Relaxed surfaces of CaNb2Ga4 (I4/mmm)

Miller indices refer to the conventional cell with roughly a = 6.8 Å, c = 5.5 Å. A slab's termination, or an adsorbate's site, needn't be the most stable one. Unless it was free, the lattice is the bulk crystal's, which may come from another functional.

A (110) slab (3 Ca, 12 Ga and 6 Nb atoms), relaxed in r2SCAN with the first 7 atoms held:
21
Lattice="5.498 0 0 2.749 4.8195 0 0 0 27.5534" pbc="T T F"
Ca 0 0 12.33
Ga 2.749 1.925 12.33
Ga 5.498 2.894 12.33
Ga 2.749 0 14.255
Nb 1.375 2.41 14.739
Nb 4.124 2.41 14.739
Ga 0 0 15.224
Ca 2.749 0 7.237
Ga 5.498 1.827 7.52
Ga 2.749 2.992 7.52
Ga 0 0 9.43
Nb 1.375 2.41 9.943
Nb 4.124 2.41 9.943
Ga 2.749 0 10.324
Ca 2.749 0 17.169
Ga 5.498 1.898 17.151
Ga 2.749 2.921 17.151
Nb 1.375 2.41 19.473
Nb 4.124 2.41 19.473
Ga 0 0 19.783
Ga 2.749 0 20.138

A (101) slab (6 Ca, 24 Ga and 12 Nb atoms), relaxed in r2SCAN:
42
Lattice="6.8158 0 0 0 8.7569 0 0 0 27.8579" pbc="T T F"
Ca 0 0.516 7.583
Nb 3.408 1.079 8.724
Nb 0 5.515 8.726
Ga 1.455 3.066 8.753
Ga 5.361 3.066 8.753
Ga 2.047 7.409 8.764
Ga 4.769 7.409 8.764
Ga 2.082 5.151 10.434
Ga 4.734 5.151 10.434
Ga 1.331 0.767 10.492
Ga 5.485 0.767 10.492
Nb 3.408 2.637 10.758
Nb 0 7.015 10.765
Ca 0 3.5 11.729
Ca 3.408 7.883 11.765
Nb 3.408 4.376 12.842
Nb 0 8.732 12.875
Ga 2.04 1.885 13.103
Ga 4.776 1.885 13.103
Ga 1.362 6.259 13.094
Ga 5.454 6.259 13.094
Ga 1.368 4.092 14.755
Ga 5.448 4.092 14.755
Ga 2.046 8.475 14.764
Ga 4.77 8.475 14.764
Nb 0 1.601 15.016
Nb 3.408 6.002 14.983
Ca 3.408 2.477 16.129
Ca 0 6.852 16.093
Nb 0 3.34 17.1
Nb 3.408 7.72 17.093
Ga 1.326 0.826 17.424
Ga 5.489 0.826 17.424
Ga 2.077 5.211 17.366
Ga 4.739 5.211 17.366
Nb 3.408 0.462 19.132
Ga 1.953 2.912 19.105
Ga 4.863 2.912 19.105
Nb 0 4.899 19.134
Ga 1.361 7.325 19.094
Ga 5.455 7.325 19.094
Ca 3.408 5.461 20.275

A (112) slab (5 Ca, 20 Ga and 10 Nb atoms), relaxed in r2SCAN:
35
Lattice="5.5484 0 0 0 9.639 0 0 0 26.4792" pbc="T T F"
Ga 5.09 0 7.843
Ca 1.197 4.82 8.305
Ga 1.206 1.925 8.537
Ga 1.206 7.714 8.537
Nb 4.042 2.335 8.601
Nb 4.042 7.304 8.601
Ga 2.913 0 9.491
Ga 3.842 4.82 9.742
Ga 5.539 2.925 10.825
Ga 5.539 6.714 10.825
Ca 5.501 0 10.925
Nb 2.765 2.417 10.863
Nb 2.765 7.222 10.863
Ga 1.66 4.82 11.778
Ga 2.52 0 12.304
Ga 4.186 1.921 13.24
Nb 1.412 2.429 13.24
Ca 4.186 4.82 13.24
Nb 1.412 7.21 13.24
Ga 4.186 7.718 13.24
Ga 0.305 0 14.175
Ga 1.164 4.82 14.701
Ca 2.872 0 15.554
Nb 0.06 2.417 15.616
Nb 0.06 7.222 15.616
Ga 2.834 2.925 15.654
Ga 2.834 6.714 15.654
Ga 4.53 4.82 16.737
Ga 5.46 0 16.988
Ga 1.618 1.925 17.942
Nb 4.331 2.335 17.879
Nb 4.331 7.304 17.879
Ga 1.618 7.714 17.942
Ca 1.628 4.82 18.174
Ga 3.282 0 18.636

A (001) slab (4 Ca, 16 Ga and 8 Nb atoms), relaxed in r2SCAN with the first 14 atoms held:
28
Lattice="6.8158 0 0 0 6.8158 0 0 0 24.6416" pbc="T T F"
Ga 1.361 1.361 10.259
Ga 5.455 1.361 10.259
Ca 3.408 3.408 10.259
Ga 1.361 5.455 10.259
Ga 5.455 5.455 10.259
Nb 3.408 0 11.634
Nb 0 3.408 11.634
Ca 0 0 13.008
Ga 2.047 2.047 13.008
Ga 4.769 2.047 13.008
Ga 2.047 4.769 13.008
Ga 4.769 4.769 13.008
Nb 3.408 0 14.383
Nb 0 3.408 14.383
Ca 0 0 7.304
Ga 2.109 2.109 7.759
Ga 4.707 2.109 7.759
Ga 2.109 4.707 7.759
Ga 4.707 4.707 7.759
Nb 3.408 0 8.842
Nb 0 3.408 8.842
Ca 3.408 3.408 15.793
Ga 1.346 1.346 15.864
Ga 5.47 1.346 15.864
Ga 1.346 5.47 15.864
Ga 5.47 5.47 15.864
Nb 3.408 0 16.883
Nb 0 3.408 16.883
